Relaxed crystal structures

Zn2MnPd2O8 (C2/m), relaxed in r2SCAN+U:
{"group": "C2/m", "cell": {"a": 9.663, "b": 5.925, "c": 5.036, "beta": 100.31}, "sites": [["Zn", "4i", 0.298, 0, 0.9224], ["Mn", "2a", 0, 0, 0], ["Pd", "4h", 0, 0.2505, 0.5], ["O", "4i", 0.1051, 0, 0.3548], ["O", "4i", 0.3889, 0, 0.6098], ["O", "8j", 0.1179, 0.2227, 0.873]]}

Cu2Mn(AsO4)2 (P-1), relaxed in r2SCAN+U:
{"group": "P-1", "cell": {"a": 5.432, "b": 5.225, "c": 6.318, "alpha": 77.08, "beta": 90.7, "gamma": 64.61}, "sites": [["Cu", "2i", 0.2898, 0.2472, 0.2964], ["Mn", "1a", 0, 0, 0], ["As", "2i", 0.3356, 0.4037, 0.778], ["O", "2i", 0.0943, 0.7528, 0.7043], ["O", "2i", 0.2492, 0.2195, 0.0018], ["O", "2i", 0.3475, 0.6118, 0.1784], ["O", "2i", 0.3592, 0.1948, 0.6022]]}

Li2MnW2O8 (P-1), relaxed in r2SCAN+U:
{"group": "P-1", "cell": {"a": 4.965, "b": 5.693, "c": 5.927, "alpha": 108.83, "beta": 91.44, "gamma": 115.67}, "sites": [["Li", "2i", 0.4692, 0.9252, 0.2578], ["Mn", "1a", 0, 0, 0], ["W", "2i", 0.236, 0.4669, 0.6636], ["O", "2i", 0.0167, 0.7493, 0.1982], ["O", "2i", 0.0542, 0.7203, 0.663], ["O", "2i", 0.4557, 0.2797, 0.5423], ["O", "2i", 0.4803, 0.2464, 0.0778]]}

ZnO (P63mc), relaxed in r2SCAN+U:
{"group": "P6_3mc", "cell": {"a": 3.235, "c": 5.211}, "sites": [["Zn", "2b", "1/3", "2/3", 0], ["O", "2b", "1/3", "2/3", 0.3797]]}
